Relaxed point defects in Ba3Mg2Cu2P4 (P-3m1)

Each is one defect in a periodic cell, named by the atoms that it adds and removes. Nearby atoms may have rearranged, and its site needn't be the most stable one. Unless it was free, the lattice is the bulk crystal's, which may come from another functional.

One interstitial Ba atom (Ba22Cu14Mg14P28, charge +2), relaxed in r2SCAN:
78
Lattice="8.5538 7.4078 0 -2.1385 11.1117 0 0 0 16.7567" pbc="T T T"
Ba -0.001 0.002 0.025
Mg 4.211 4.927 0.974
Mg 0.023 5.005 0.973
Mg 2.186 8.591 0.974
Mg 6.165 8.805 1.034
Mg 4.278 12.349 0.955
Mg 0.269 12.48 1.035
Mg 6.401 15.754 1.036
P 0.015 2.532 1.686
P 2.138 6.172 1.72
P 6.354 6.162 1.688
P 0.041 9.838 1.691
P 4.166 9.941 1.757
P 6.413 13.457 1.758
P 2.25 13.646 1.759
Ba 2.14 3.721 3.913
Ba 0.009 7.389 3.912
Ba 4.253 7.405 3.914
Ba 2.13 11.122 3.934
Ba 6.404 11.1 3.931
Ba 4.286 14.816 3.936
Ba 8.549 7.407 3.974
Cu -0.017 2.488 6.147
P 0.002 4.938 6.141
P 4.277 4.94 6.143
Cu 6.386 6.189 6.149
P 2.137 8.642 6.142
P 6.412 8.637 6.13
Cu -0.017 9.877 6.147
Cu 4.249 9.888 6.147
P 4.278 12.348 6.142
P -0.003 12.351 6.131
Cu 2.116 13.601 6.148
Cu 6.409 13.593 6.147
P 6.424 16.05 6.13
Cu 2.115 6.191 6.155
Ba 2.135 3.705 8.401
Ba -0.002 7.41 8.403
Ba 4.278 7.41 8.402
Ba 8.552 7.409 8.395
Ba 2.138 11.116 8.395
Ba 6.413 11.111 8.392
Ba 4.28 14.817 8.396
Cu 0.004 4.929 10.65
Cu 4.297 4.923 10.65
Cu 2.162 8.636 10.65
Cu 4.299 12.33 10.647
P -0.009 2.471 10.665
P 2.134 6.175 10.654
P 6.418 6.173 10.665
Cu 6.434 8.644 10.651
P -0.001 9.886 10.666
P 4.275 9.88 10.656
Cu 0.023 12.333 10.651
P 2.138 13.582 10.654
P 6.411 13.583 10.656
Cu 6.433 16.036 10.652
Ba 0.002 0.003 12.828
Ba 2.128 3.707 12.861
Ba 0.007 7.421 12.865
Ba 4.286 7.403 12.862
Ba 2.161 11.121 12.881
Ba 6.403 11.132 12.884
Ba 4.276 14.8 12.881
P 4.165 4.878 15.035
P 0 5.065 15.036
P 2.247 8.582 15.036
P 6.373 8.684 15.107
P 0.059 12.361 15.109
P 4.276 12.351 15.072
P 6.398 15.992 15.11
Mg 0.011 2.768 15.759
Mg 6.146 6.042 15.761
Mg 2.136 6.174 15.839
Mg 0.249 9.718 15.762
Mg 4.227 9.932 15.821
Mg 6.391 13.517 15.822
Mg 2.204 13.597 15.82

One interstitial Mg atom (Ba21Cu14Mg15P28, charge +2), relaxed in r2SCAN:
78
Lattice="8.5538 7.4078 0 -2.1385 11.1117 0 0 0 16.7567" pbc="T T T"
Mg 8.551 7.409 0.024
Mg 0.018 4.941 0.951
Mg 4.27 4.954 0.951
Mg 2.133 8.629 0.952
Mg 6.258 8.732 1.009
Mg 4.279 12.348 0.968
Mg 0.155 12.44 1.012
Mg 6.425 15.872 1.011
P -0.002 2.373 1.638
P 6.501 6.226 1.633
P -0.084 9.927 1.638
P 2.137 6.175 1.708
P 4.202 9.904 1.739
P 6.432 13.508 1.74
P 2.198 13.635 1.741
Ba 2.138 3.713 3.896
Ba 0.012 7.416 3.895
Ba 4.265 7.395 3.895
Ba -2.138 11.108 3.926
Ba 2.116 11.12 3.91
Ba 6.405 11.091 3.911
Ba 4.279 14.826 3.909
Cu -0.018 2.485 6.132
P 0 4.941 6.119
P 4.278 4.938 6.119
Cu 2.115 6.192 6.125
Cu 6.392 6.193 6.131
P 2.14 8.643 6.12
P 6.414 8.64 6.125
Cu -0.021 9.882 6.132
Cu 4.249 9.888 6.126
P -0.002 12.349 6.125
P 4.278 12.348 6.116
Cu 2.115 13.601 6.124
Cu 6.407 13.596 6.125
P 6.422 16.053 6.124
Ba 2.143 3.704 8.4
Ba 0.003 7.417 8.402
Ba 4.278 7.405 8.401
Ba -2.136 11.11 8.399
Ba 2.129 11.118 8.396
Ba 6.413 11.106 8.395
Ba 4.275 14.823 8.398
P -0.007 2.47 10.669
Cu 0.007 4.926 10.658
Cu 4.298 4.924 10.657
P 2.135 6.176 10.677
P 6.417 6.172 10.669
Cu 2.16 8.637 10.659
Cu 6.439 8.635 10.656
P -0.001 9.884 10.67
P 4.272 9.879 10.676
Cu 0.016 12.331 10.655
Cu 4.298 12.33 10.656
P 2.136 13.586 10.678
P 6.413 13.58 10.678
Cu 6.437 16.039 10.656
Ba 2.134 3.701 12.88
Ba 0.009 7.435 12.884
Ba 4.294 7.399 12.883
Ba -2.135 11.109 12.866
Ba 2.137 11.12 12.896
Ba 6.407 11.11 12.896
Ba 4.282 14.82 12.894
P 4.216 4.887 15.056
P -0.017 5.015 15.057
P 2.213 8.62 15.058
P 4.273 12.348 15.089
P 6.497 8.597 15.16
P -0.088 12.299 15.164
P 6.416 16.148 15.165
Mg -0.01 2.651 15.792
Mg 6.259 6.082 15.787
Mg 2.136 6.175 15.831
Mg 0.156 9.793 15.79
Mg 4.28 9.895 15.847
Mg 2.143 13.57 15.849
Mg 6.395 13.58 15.848

P in place of one Ba atom (Ba20Cu14Mg14P29, charge +1), loosely relaxed in r2SCAN:
77
Lattice="8.5538 7.4078 0 -2.1385 11.1117 0 0 0 16.7567" pbc="T T T"
Mg 4.273 4.932 0.945
Mg 2.182 8.622 0.93
Mg 6.398 8.634 0.929
Mg 0.023 12.358 0.931
Mg 6.413 16.028 0.913
Mg -0.011 4.946 0.959
Mg 4.276 12.355 0.975
P 0.033 9.865 1.622
P -0.016 2.464 1.677
P 2.151 6.16 1.695
P 6.405 6.16 1.659
P 4.297 9.867 1.706
P 2.131 13.593 1.711
P 6.398 13.588 1.72
Ba -2.092 11.053 3.619
Ba 0.02 7.444 3.784
Ba 2.157 11.091 3.796
Ba 2.008 3.674 3.875
Ba 4.309 7.311 3.896
Ba 6.472 11.123 3.886
Ba 4.201 14.896 3.914
P 0.025 12.203 5.943
Cu -0.034 9.853 6.043
P 6.481 16.063 5.957
P -0.092 5.19 6.112
Cu 2.064 6.207 6.128
P 2.164 8.643 6.128
P 6.303 8.703 6.081
Cu 4.212 9.922 6.127
Cu 2.015 13.552 6.101
Cu 6.358 13.658 6.096
P 4.026 4.821 6.181
P 4.213 12.389 6.162
Cu -0.034 1.568 6.254
Cu 7.121 6.613 6.272
Ba 1.802 3.503 8.144
Ba 4.379 7.296 8.323
Ba -0.046 7.55 8.338
Ba 1.996 11.104 8.318
Ba 6.452 11.111 8.292
Ba 4.234 14.987 8.276
P -1.497 10.617 9.521
P 7.114 6.585 10.313
Cu 3.627 4.598 10.539
P 2.06 6.221 10.616
Cu 2.243 8.622 10.618
Cu 6.498 8.822 10.628
P 4.283 9.88 10.617
Cu 4.237 12.339 10.583
Cu -0.223 12.375 10.555
P 2.013 13.507 10.594
Cu 6.524 15.933 10.644
Cu -0.034 4.984 10.686
P 6.372 13.604 10.663
P -0.044 2.65 10.821
P 0.093 9.787 10.898
Ba 4.33 7.376 12.896
Ba 4.225 14.851 12.88
Ba 0.063 0.056 13.035
Ba 0.007 7.337 13.039
Ba 6.368 11.139 12.962
Ba 2.181 11.151 12.993
Ba 2.092 3.686 13.055
P 4.279 4.948 15.042
P 2.177 8.628 15.031
P 6.398 16.039 15.039
P -0.019 4.932 15.113
P 6.404 8.639 15.052
P 0.02 12.352 15.088
P 4.268 12.378 15.078
Mg 6.405 6.17 15.827
Mg 0.017 9.863 15.812
Mg 4.288 9.891 15.847
Mg -0.021 2.462 15.859
Mg 2.145 6.164 15.854
Mg 2.149 13.603 15.859
Mg 6.393 13.579 15.864

P in place of one Ba atom (Ba20Cu14Mg14P29, charge -1, atomic moments summing to 1.2 μB), loosely relaxed in r2SCAN:
77
Lattice="8.5538 7.4078 0 -2.1385 11.1117 0 0 0 16.7567" pbc="T T T"
Mg -0.002 4.929 0.908
Mg 4.27 4.924 0.915
Mg 2.147 8.635 0.905
Mg 6.419 8.633 0.915
Mg 0.002 12.349 0.917
Mg 4.282 12.336 0.935
Mg 6.414 16.049 0.908
P 0.006 9.883 1.646
P -0.001 2.469 1.666
P 2.132 6.155 1.666
P 6.41 6.162 1.662
P 4.293 9.867 1.692
P 2.128 13.578 1.689
P 6.417 13.573 1.682
Ba 4.26 7.355 3.81
Ba 0.005 7.471 3.776
Ba -2.129 11.118 3.816
Ba 2.144 11.09 3.809
Ba 4.254 14.821 3.825
Ba 2.051 3.674 3.914
Ba 6.494 11.096 3.892
P 6.349 8.565 5.964
P 0.045 12.244 5.965
P 6.403 16.067 6.01
P 4.255 4.919 6.101
P 0.002 5.208 6.092
Cu 2.143 6.232 6.119
Cu 6.484 6.183 6.094
P 2.159 8.646 6.114
Cu -0.037 9.864 6.066
Cu 4.28 9.853 6.106
P 4.29 12.355 6.102
Cu 2.126 13.554 6.105
Cu 6.427 13.643 6.072
Cu -0.009 1.443 6.827
Ba 2.03 3.642 8.302
Ba 6.518 11.054 8.297
Ba 4.397 7.361 8.389
Ba -0.06 7.577 8.396
Ba 2.043 11.099 8.372
Ba 4.314 14.885 8.389
P -0.005 1.207 9.13
Cu 6.557 8.468 10.493
Cu -0.116 12.206 10.475
Cu 4.245 4.886 10.646
Cu -0.002 5.024 10.601
P 2.123 6.172 10.617
P 4.324 9.868 10.584
Cu 4.323 12.301 10.573
P 2.08 13.56 10.572
P 6.412 13.581 10.61
Cu 2.184 8.624 10.651
Cu 6.419 16.105 10.662
P -0.009 2.639 10.795
P 6.368 6.078 10.797
P 0.042 9.814 10.784
Ba 2.18 3.711 12.917
Ba -0.003 7.397 12.909
Ba 4.285 7.417 12.868
Ba -2.133 11.102 12.878
Ba 2.132 11.132 12.866
Ba 6.372 11.111 12.917
Ba 4.275 14.767 12.891
P -0.007 4.924 15.037
P 4.276 4.928 15.047
P 2.141 8.639 15.047
P 0.001 12.347 15.047
P 6.409 16.039 15.047
P 6.412 8.636 15.052
P 4.27 12.33 15.071
Mg -0.006 2.459 15.8
Mg 2.137 6.169 15.802
Mg 6.407 6.164 15.802
Mg -0.001 9.877 15.797
Mg 4.272 9.863 15.821
Mg 2.135 13.572 15.822
Mg 6.408 13.573 15.817

P in place of one Ba atom (Ba20Cu14Mg14P29, charge -3), loosely relaxed in r2SCAN:
77
Lattice="8.5538 7.4078 0 -2.1385 11.1117 0 0 0 16.7567" pbc="T T T"
Mg -0.012 4.935 0.938
Mg 4.258 4.932 0.93
Mg 2.137 8.636 0.929
Mg 6.407 8.639 0.95
Mg -0.006 12.346 0.946
Mg 4.275 12.339 0.958
Mg 6.417 16.042 0.956
P -0.006 2.468 1.688
P 2.119 6.167 1.679
P 6.394 6.163 1.684
P 0.006 9.879 1.68
P 4.277 9.87 1.704
P 2.116 13.577 1.707
P 6.412 13.571 1.711
Ba 2.061 3.746 3.912
Ba 4.23 7.372 3.87
Ba 0.007 7.473 3.917
Ba 2.155 11.065 3.869
Ba 4.255 14.805 3.85
Ba 6.408 18.491 3.856
Ba 6.491 11.097 3.952
P 0.118 12.389 5.92
P 6.354 16.004 5.918
P 6.289 8.605 5.958
P 4.277 4.933 6.127
Cu 6.418 6.198 6.076
Cu 4.229 9.896 6.113
P 4.289 12.36 6.127
Cu 2.199 13.635 6.121
Cu 6.41 13.601 6.107
P 0.009 5.03 6.183
Cu 2.106 6.217 6.194
P 2.13 8.67 6.175
Cu -0.245 9.948 6.292
Cu -0.085 1.924 6.362
P -0.977 11.649 7.764
Ba 2.098 3.576 8.418
Ba 4.365 7.392 8.401
Ba -0.076 7.574 8.397
Ba 6.497 10.983 8.354
Ba 2.059 11.175 8.447
Ba 4.377 14.944 8.389
Cu -0.772 11.895 10.097
Cu 0.006 4.947 10.646
P 2.139 6.163 10.642
Cu 4.357 12.359 10.604
P 6.444 13.564 10.628
P 2.316 13.686 10.638
Cu 4.361 4.955 10.658
Cu 2.139 8.636 10.66
Cu 6.486 8.577 10.679
P 4.247 9.89 10.657
Cu 6.412 16.102 10.7
P -0.102 2.491 10.823
P 6.416 6.193 10.76
P -0.04 9.787 10.87
Ba 2.187 3.607 12.788
Ba 2.069 11.205 12.795
Ba 0.003 0.003 12.932
Ba -0.003 7.372 12.917
Ba 4.269 7.408 12.887
Ba 6.373 11.11 12.905
Ba 4.31 14.831 12.908
P -0.007 4.919 15.068
P 4.265 4.93 15.064
P 2.134 8.645 15.064
P 6.395 8.643 15.092
P -0.003 12.348 15.084
P 4.257 12.345 15.091
P 6.416 16.037 15.105
Mg -0.009 2.465 15.821
Mg 2.125 6.16 15.807
Mg 6.4 6.167 15.829
Mg 0.002 9.878 15.818
Mg 4.256 9.879 15.832
Mg 2.122 13.579 15.827
Mg 6.406 13.566 15.849

P in place of one Ba atom (Ba20Cu14Mg14P29, charge -2, atomic moments summing to 0.6 μB), loosely relaxed in r2SCAN:
77
Lattice="8.5538 7.4078 0 -2.1385 11.1117 0 0 0 16.7567" pbc="T T T"
Mg -0.009 4.935 0.942
Mg 4.264 4.933 0.934
Mg 2.138 8.638 0.929
Mg -0.005 12.349 0.945
Mg 6.408 8.643 0.95
Mg 4.273 12.343 0.96
Mg 6.417 16.04 0.953
P -0.004 2.467 1.703
P 2.126 6.168 1.683
P 6.399 6.168 1.691
P 0.005 9.882 1.687
P 4.277 9.873 1.713
P 2.114 13.579 1.712
P 6.412 13.57 1.711
Ba 4.245 14.802 3.847
Ba 6.402 18.479 3.832
Ba 2.07 3.753 3.898
Ba 0.005 7.448 3.889
Ba 4.233 7.371 3.865
Ba 2.163 11.075 3.852
Ba 6.477 11.106 3.935
P 6.364 16.005 5.907
P 6.292 8.6 6.005
P 0.131 12.405 5.959
P 4.262 4.942 6.13
Cu 6.423 6.197 6.08
Cu 4.23 9.905 6.116
P 4.28 12.372 6.134
Cu 2.194 13.642 6.144
Cu 6.422 13.598 6.105
P -0.001 5.03 6.171
Cu 2.094 6.214 6.186
P 2.122 8.677 6.155
Cu -0.073 1.876 6.342
Cu -0.176 9.888 6.268
P -0.967 11.574 7.726
Ba 2.096 3.57 8.439
Ba 4.343 7.385 8.402
Ba -0.079 7.553 8.406
Ba 6.485 11.004 8.361
Ba 4.389 14.955 8.385
Ba 2.087 11.183 8.469
Cu -0.828 11.856 10.021
Cu 0.002 4.946 10.647
P 4.252 9.884 10.643
Cu 4.347 12.377 10.616
P 6.45 13.56 10.639
P 2.326 13.689 10.634
Cu 4.353 4.959 10.662
P 2.153 6.158 10.651
Cu 2.125 8.649 10.656
Cu 6.456 8.599 10.676
Cu 6.397 16.142 10.696
P -0.108 2.484 10.799
P 6.416 6.205 10.752
P -0.041 9.787 10.849
Ba 2.18 3.61 12.793
Ba 2.084 11.202 12.815
Ba -0.002 0.017 12.937
Ba -0.002 7.367 12.925
Ba 4.271 7.417 12.898
Ba 6.371 11.112 12.916
Ba 4.315 14.837 12.919
P -0.003 4.921 15.072
P 4.265 4.932 15.068
P 6.398 8.645 15.096
P 2.134 8.65 15.064
P 4.258 12.348 15.094
P -0.004 12.352 15.082
P 6.418 16.044 15.104
Mg -0.008 2.468 15.831
Mg 2.128 6.163 15.811
Mg 6.402 6.171 15.836
Mg 0.001 9.881 15.826
Mg 4.259 9.883 15.838
Mg 2.123 13.582 15.835
Mg 6.408 13.569 15.851

P in place of one Cu atom (Ba21Cu13Mg14P29, charge +2), loosely relaxed in r2SCAN:
77
Lattice="8.5538 7.4078 0 -2.1385 11.1117 0 0 0 16.7567" pbc="T T T"
Mg 0 4.939 0.902
Mg 4.279 4.932 0.922
Mg 2.138 8.631 0.898
Mg 6.427 8.631 0.895
Mg 0.004 12.349 0.9
Mg 4.282 12.347 0.892
Mg 6.418 16.063 0.91
P 0.002 2.468 1.653
P 2.134 6.159 1.696
P 6.425 6.177 1.701
P -0.002 9.885 1.686
P 4.285 9.861 1.655
P 2.136 13.578 1.691
P 6.413 13.592 1.673
Ba 4.267 7.384 3.748
Ba 2.182 11.079 3.71
Ba 6.414 11.119 3.702
Ba 0.019 0.082 3.811
Ba 2.067 3.643 3.817
Ba -0.011 7.423 3.751
Ba 4.271 14.816 3.763
P -0.245 2.589 6.118
P 4.29 4.925 6.105
P -0.156 4.98 6.102
Cu 6.421 6.08 6.102
Cu 2.191 6.203 6.103
P 2.152 8.596 6.107
P 6.306 8.755 6.096
Cu 0.043 9.889 6.103
Cu 4.211 9.925 6.103
P 0.304 12.189 6.103
P 4.287 12.326 6.108
Cu 2.172 13.575 6.103
Cu 6.335 13.603 6.103
P 6.457 16.049 6.107
Ba 0.028 0.086 8.377
Ba 2.075 3.649 8.376
Ba -0.006 7.443 8.449
Ba 4.274 14.819 8.442
Ba 4.278 7.381 8.458
Ba 2.205 11.091 8.498
Ba 6.4 11.122 8.499
P 2.132 6.148 10.64
P 6.431 6.172 10.631
P -0.005 9.875 10.644
P 0.004 2.457 10.691
Cu 0.014 4.935 10.67
Cu 4.266 4.915 10.652
Cu 2.157 8.622 10.687
Cu 6.445 8.622 10.682
P 4.294 9.851 10.697
Cu 0.019 12.344 10.669
Cu 4.302 12.349 10.707
P 2.136 13.578 10.657
P 6.421 13.583 10.672
Cu 6.424 16.072 10.657
Ba 0.01 7.409 12.948
Ba 4.276 7.384 12.95
Ba 4.274 14.828 12.947
Ba 2.154 3.71 12.955
Ba -2.125 11.108 12.954
Ba 2.14 11.115 12.954
Ba 6.427 11.12 12.961
P 6.415 8.634 15.049
P 0.003 4.941 15.056
P 4.281 4.938 15.072
P 2.138 8.637 15.056
P 0.003 12.344 15.055
P 4.274 12.349 15.051
P 6.416 16.049 15.059
Mg -0.001 2.468 15.804
Mg 2.139 6.167 15.817
Mg 6.416 6.169 15.823
Mg -0.003 9.877 15.816
Mg 4.277 9.873 15.804
Mg 2.136 13.583 15.816
Mg 6.414 13.584 15.812

P in place of one Cu atom (Ba21Cu13Mg14P29, charge +1, atomic moments summing to 0.6 μB), loosely relaxed in r2SCAN:
77
Lattice="8.5538 7.4078 0 -2.1385 11.1117 0 0 0 16.7567" pbc="T T T"
Mg 0.004 4.939 0.902
Mg 4.279 4.935 0.933
Mg 2.136 8.632 0.911
Mg 6.427 8.633 0.892
Mg 0.002 12.349 0.9
Mg 4.279 12.345 0.9
Mg 6.42 16.063 0.92
P 0.001 2.468 1.655
P 2.132 6.157 1.704
P 6.429 6.184 1.702
P -0.004 9.89 1.691
P 4.288 9.859 1.656
P 2.132 13.578 1.692
P 6.416 13.588 1.671
Ba 2.2 11.069 3.741
Ba 6.383 11.139 3.724
Ba -0.011 7.442 3.774
Ba 4.254 7.374 3.776
Ba 4.276 14.811 3.782
Ba 0.027 0.071 3.869
Ba 2.079 3.647 3.861
P -0.264 2.612 6.114
P 4.285 4.918 6.108
P -0.149 5.01 6.109
Cu 6.412 6.046 6.108
Cu 2.199 6.199 6.109
P 2.145 8.589 6.106
P 6.288 8.757 6.107
Cu 0.056 9.856 6.108
Cu 4.219 9.924 6.108
P 0.326 12.177 6.108
P 4.299 12.339 6.109
Cu 2.199 13.574 6.106
Cu 6.346 13.613 6.109
P 6.446 16.06 6.107
Ba 0.028 0.084 8.354
Ba 2.077 3.638 8.361
Ba -0.011 7.44 8.444
Ba 4.269 7.381 8.447
Ba 4.277 14.811 8.441
Ba 2.197 11.083 8.48
Ba 6.394 11.127 8.494
Cu 4.275 4.91 10.648
P 2.133 6.154 10.636
P 6.43 6.18 10.628
P -0.008 9.885 10.648
P 2.125 13.586 10.648
P 0 2.468 10.687
Cu 0.022 4.928 10.663
Cu 2.161 8.616 10.677
Cu 6.45 8.619 10.669
P 4.288 9.861 10.695
Cu 0.018 12.334 10.658
Cu 4.301 12.343 10.7
P 6.417 13.589 10.671
Cu 6.431 16.069 10.652
Ba 2.153 3.699 12.928
Ba -0.002 7.416 12.925
Ba 4.29 7.389 12.927
Ba -2.13 11.107 12.93
Ba 2.14 11.121 12.931
Ba 6.42 11.115 12.939
Ba 4.277 14.827 12.926
P 6.415 8.635 15.042
P 0.002 12.343 15.049
P 0.006 4.943 15.051
P 4.279 4.938 15.074
P 2.136 8.636 15.06
P 4.274 12.35 15.054
P 6.415 16.05 15.062
Mg -0.002 2.469 15.798
Mg 2.14 6.168 15.823
Mg 6.415 6.171 15.819
Mg -0.004 9.878 15.816
Mg 4.277 9.873 15.801
Mg 2.133 13.582 15.814
Mg 6.414 13.584 15.809

Ba in place of one P atom (Ba22Cu14Mg14P27, charge +1), loosely relaxed in r2SCAN:
77
Lattice="8.5538 7.4078 0 -2.1385 11.1117 0 0 0 16.7567" pbc="T T T"
Mg 1.997 11.165 0.237
Mg -0.187 4.842 0.901
Mg 6.387 8.88 0.87
Mg 4.331 4.997 0.951
Mg 2.083 8.37 0.982
Mg 4.42 12.434 1.005
Mg 6.374 16.09 0.951
Ba 1.483 1.646 1.392
P 4.111 9.912 1.602
P 2.079 5.942 1.691
P 6.469 6.363 1.684
P 0.076 9.793 1.655
P 2.243 13.569 1.682
P 6.434 13.642 1.72
Ba -0.017 7.352 3.882
Ba 4.243 7.422 3.881
Ba 2.117 11.125 3.928
Ba 6.347 11.111 3.921
Ba 4.272 14.88 3.88
Ba 2.233 3.782 4.063
Ba 6.358 18.403 4.074
Cu -0.055 2.513 6.07
P 2.105 8.665 6.13
P 6.367 8.658 6.139
Cu 4.205 9.906 6.12
P -0.023 12.368 6.096
P 4.249 12.39 6.134
Cu 2.136 13.608 6.147
Cu 6.364 13.621 6.138
P -0.031 4.97 6.168
P 4.257 4.985 6.169
Cu 2.081 6.229 6.158
Cu 6.324 6.233 6.157
Cu -0.025 9.864 6.158
P 6.393 16.06 6.169
Ba 2.086 3.732 8.406
Ba -0.046 7.432 8.413
Ba 4.222 7.462 8.416
Ba 8.504 7.45 8.405
Ba 6.369 11.139 8.396
Ba 2.093 11.154 8.389
Ba 4.231 14.865 8.408
P -0.055 9.922 10.649
P -0.063 2.511 10.679
Cu -0.041 4.964 10.667
Cu 4.234 4.966 10.656
P 2.069 6.212 10.668
P 6.343 6.213 10.673
Cu 2.086 8.686 10.65
Cu 6.376 8.665 10.677
P 4.199 9.923 10.659
Cu -0.03 12.372 10.652
Cu 4.226 12.375 10.654
P 2.077 13.617 10.669
P 6.352 13.627 10.664
Cu 6.379 16.068 10.653
Ba 2.09 3.746 12.88
Ba 4.19 7.449 12.882
Ba 8.507 7.42 12.868
Ba -0.061 7.466 12.884
Ba 2.066 11.154 12.909
Ba 6.326 11.166 12.85
Ba 4.208 14.855 12.893
P -0.102 5.016 15.005
P 6.362 8.668 14.958
P 4.234 5.047 15.068
P -0.05 12.368 15.088
P 6.288 16.052 15.063
P 2.051 8.729 15.155
P 4.111 12.331 15.168
Mg -0.153 2.569 15.516
Mg 2.049 6.125 15.826
Mg 6.374 6.266 15.826
Mg -0.202 9.825 15.782
Mg 4.287 9.824 15.754
Mg 6.331 13.623 15.825
Mg 2.058 13.776 15.806

Ba in place of one P atom (Ba22Cu14Mg14P27, charge +3), loosely relaxed in r2SCAN:
77
Lattice="8.5538 7.4078 0 -2.1385 11.1117 0 0 0 16.7567" pbc="T T T"
Mg 2.021 11.161 0.223
Mg -0.163 4.919 0.883
Mg 4.319 4.984 0.934
Mg 6.356 8.829 0.893
Mg 6.371 16.099 0.934
Mg 2.082 8.38 0.981
Mg 4.442 12.43 0.99
Ba 1.467 1.661 1.36
P 4.11 9.921 1.614
P 2.082 5.961 1.717
P 6.444 6.334 1.702
P 0.079 9.831 1.653
P 2.252 13.546 1.659
P 6.449 13.662 1.733
Ba -0.019 7.4 3.892
Ba 4.251 7.454 3.871
Ba 2.119 11.113 3.948
Ba 6.354 11.147 3.938
Ba 4.25 14.849 3.878
Ba 2.201 3.835 4.12
Ba 6.316 18.397 4.078
P -0.05 12.365 6.05
Cu -0.067 2.499 6.102
P -0.044 4.958 6.122
P 2.106 8.664 6.135
P 6.365 8.668 6.116
Cu 4.216 9.898 6.145
P 4.246 12.377 6.11
Cu 6.354 13.617 6.141
P 4.264 4.981 6.161
Cu 6.319 6.203 6.174
Cu 2.089 6.267 6.175
Cu -0.033 9.88 6.155
Cu 2.125 13.597 6.157
P 6.383 16.043 6.154
Ba 2.083 3.727 8.419
Ba -0.05 7.426 8.422
Ba 8.504 7.442 8.419
Ba 4.229 7.452 8.435
Ba 2.085 11.142 8.406
Ba 6.367 11.14 8.413
Ba 4.235 14.838 8.427
Cu 2.089 8.671 10.649
P -0.056 9.914 10.648
P 4.205 9.916 10.65
Cu 4.224 12.372 10.649
P -0.06 2.505 10.674
Cu -0.038 4.957 10.658
Cu 4.238 4.958 10.652
P 2.078 6.204 10.655
P 6.353 6.204 10.66
Cu 6.379 8.668 10.658
Cu -0.031 12.368 10.654
P 2.08 13.611 10.656
P 6.357 13.621 10.662
Cu 6.381 16.064 10.653
Ba 6.313 11.175 12.84
Ba 2.097 3.753 12.873
Ba 4.202 7.449 12.872
Ba 8.496 7.423 12.862
Ba -0.054 7.454 12.881
Ba 2.073 11.143 12.894
Ba 4.208 14.853 12.888
P -0.089 5.014 15.022
P 6.365 8.658 14.996
P 4.232 5.048 15.063
P 6.292 16.055 15.052
P 2.056 8.727 15.159
P 4.132 12.329 15.157
P -0.03 12.368 15.151
Mg -0.185 2.588 15.525
Mg 4.291 9.828 15.748
Mg 2.066 6.141 15.822
Mg 6.374 6.247 15.826
Mg -0.198 9.818 15.771
Mg 6.331 13.636 15.814
Mg 2.098 13.779 15.781

Ba in place of one P atom (Ba22Cu14Mg14P27, charge +5), loosely relaxed in r2SCAN:
77
Lattice="8.5538 7.4078 0 -2.1385 11.1117 0 0 0 16.7567" pbc="T T T"
Mg 1.934 11.212 0.226
Mg -0.036 5.487 0.803
Mg 5.859 8.416 0.819
Mg 4.325 4.945 0.928
Mg 6.416 16.065 0.925
Mg 2.076 8.451 1.003
Mg 4.365 12.469 0.988
Ba 1.257 1.721 1.207
P 0.039 9.919 1.636
P 2.111 13.522 1.646
P 2.157 6.04 1.745
P 6.457 6.23 1.742
P 4.106 9.957 1.66
P 6.407 13.633 1.764
Ba 4.222 14.82 3.932
Ba -0.019 7.418 3.96
Ba 4.25 7.446 3.97
Ba 2.068 11.125 3.966
Ba 6.319 11.159 4.014
Ba 2.235 3.812 4.135
Ba 6.355 18.365 4.129
Cu -0.055 2.492 6.095
P -0.037 4.944 6.106
P 6.385 8.667 6.108
P -0.052 12.366 6.077
P 4.244 12.362 6.123
P 4.267 4.97 6.183
Cu 6.329 6.188 6.194
Cu 2.083 6.253 6.189
P 2.106 8.663 6.151
Cu -0.021 9.875 6.184
Cu 4.206 9.898 6.169
Cu 2.121 13.585 6.181
Cu 6.36 13.608 6.17
P 6.378 16.027 6.177
Ba 2.086 3.721 8.438
Ba -0.033 7.414 8.437
Ba 8.516 7.442 8.439
Ba 4.24 7.453 8.437
Ba 2.087 11.135 8.422
Ba 6.386 11.128 8.429
Ba 4.242 14.83 8.441
Cu 4.273 4.98 10.642
Cu 4.226 12.37 10.641
P 2.097 13.607 10.647
Cu 6.4 16.043 10.646
Cu -0.017 4.952 10.676
P 2.106 6.21 10.666
P 6.365 6.203 10.657
Cu 2.115 8.658 10.653
Cu 6.39 8.666 10.669
P -0.039 9.894 10.655
P 4.221 9.91 10.659
Cu -0.023 12.362 10.662
P 6.378 13.616 10.672
P -0.049 2.501 10.751
Ba 2.18 3.785 12.803
Ba 6.281 11.202 12.793
Ba 6.365 18.461 12.805
Ba -0.02 7.431 12.871
Ba 4.243 7.469 12.866
Ba 2.082 11.134 12.857
Ba 4.22 14.844 12.854
P 6.337 15.992 15.044
P -0.037 5.004 15.108
P 4.277 5.052 15.054
P 6.404 8.658 15.134
P -0.029 12.356 15.088
Mg -0.083 2.557 15.182
P 2.084 8.761 15.175
P 4.095 12.361 15.151
Mg -0.194 9.808 15.745
Mg 4.286 9.93 15.731
Mg 6.446 6.142 15.79
Mg 2.188 6.206 15.784
Mg 6.273 13.581 15.786
Mg 2.054 13.792 15.757
